Relaxed crystal structures

BeMoO4 (C2221), relaxed in r2SCAN+U:
{"group": "C222_1", "cell": {"a": 7.743, "b": 7.739, "c": 7.712}, "sites": [["Mo", "4b", 0, 0.2312, 0.25], ["Be", "4a", 0.269, 0, 0], ["O", "8c", 0.1485, 0.0996, 0.1389], ["O", "8c", 0.3894, 0.1382, 0.8996]]}

WMoO6 (Pc), relaxed in r2SCAN+U:
{"group": "Pc", "cell": {"a": 5.279, "b": 5.154, "c": 7.747, "beta": 91.71}, "sites": [["W", "2a", 0.9901, 0.9812, 0.6743], ["Mo", "2a", 0.5016, 0.4824, 0.7544], ["O", "2a", 0.4986, 0.5785, 0.9665], ["O", "2a", 0.2118, 0.2845, 0.1748], ["O", "2a", 0.2803, 0.782, 0.2499], ["O", "2a", 0.7019, 0.2097, 0.174], ["O", "2a", 0.7883, 0.7084, 0.2496], ["O", "2a", 0.9938, 0.0725, 0.4555]]}

BeMoO4 (P3121), relaxed in r2SCAN+U:
{"group": "P3_121", "cell": {"a": 5.128, "c": 11.274}, "sites": [["Mo", "3a", 0.4606, 0, "1/3"], ["Be", "3b", 0.4627, 0, "5/6"], ["O", "6c", 0.4109, 0.288, 0.3943], ["O", "6c", 0.4156, 0.2668, 0.8861]]}

Be2WMoO8 (P3221), relaxed in r2SCAN+U:
{"group": "P3_221", "cell": {"a": 5.138, "c": 22.591}, "sites": [["Mo", "3a", 0.4609, 0, "2/3"], ["W", "3b", 0.4605, 0, "1/6"], ["Be", "6c", 0.4629, 0.0002, 0.4165], ["O", "6c", 0.4097, 0.288, 0.1978], ["O", "6c", 0.4124, 0.2887, 0.6968], ["O", "6c", 0.4157, 0.2649, 0.443], ["O", "6c", 0.4158, 0.2675, 0.943]]}

WMoO6 (P21), relaxed in r2SCAN+U:
{"group": "P2_1", "cell": {"a": 5.431, "b": 5.475, "c": 7.273, "beta": 90.01}, "sites": [["Mo", "2a", 0.3222, 0.005, 0.7581], ["W", "2a", 0.8209, 0.4953, 0.7416], ["O", "2a", 0.8091, 0.4949, 0.0024], ["O", "2a", 0.6854, 0.5059, 0.5022], ["O", "2a", 0.4976, 0.2699, 0.784], ["O", "2a", 0.0468, 0.722, 0.7162], ["O", "2a", 0.9981, 0.229, 0.7154], ["O", "2a", 0.5457, 0.7789, 0.7831]]}

WMoO6 (Pca21), relaxed in r2SCAN+U:
{"group": "Pca2_1", "cell": {"a": 7.805, "b": 7.273, "c": 7.598}, "sites": [["Mo", "4a", 0.0383, 0.0022, 0.036], ["W", "4a", 0.4678, 0.4981, 0.9723], ["O", "4a", 0.967, 0.7505, 0.0374], ["O", "4a", 0.534, 0.7517, 0.9634], ["O", "4a", 0.011, 0.0394, 0.2606], ["O", "4a", 0.4921, 0.4623, 0.7407], ["O", "4a", 0.7548, 0.0385, 0.0157], ["O", "4a", 0.7457, 0.4641, 0.9872]]}

ZrMo2O8 (P213), relaxed in r2SCAN+U:
{"group": "P2_13", "cell": {"a": 9.197}, "sites": [["Zr", "4a", 0.0009, 0.0009, 0.0009], ["Mo", "4a", 0.337, 0.337, 0.337], ["Mo", "4a", 0.6031, 0.6031, 0.6031], ["O", "12b", 0.2068, 0.4334, 0.447], ["O", "12b", 0.7893, 0.5685, 0.5605], ["O", "4a", 0.496, 0.496, 0.496], ["O", "4a", 0.2308, 0.2308, 0.2308]]}

WMoO6 (P2/c), relaxed in HSE06:
{"group": "P2/c", "cell": {"a": 7.34, "b": 7.904, "c": 7.69, "beta": 90}, "sites": [["W", "4g", 0.25, 0.2152, 0.0358], ["Mo", "4g", 0.2501, 0.2856, 0.5367], ["O", "4g", 0.0009, 0.2575, 0.4892], ["O", "4g", 0.2371, 0.2571, 0.7597], ["O", "4g", 0.2433, 0.003, 0.5187], ["O", "4g", 0.2568, 0.4987, 0.0176], ["O", "4g", 0.2633, 0.2456, 0.2609], ["O", "4g", 0.4996, 0.2455, 0.9856]]}
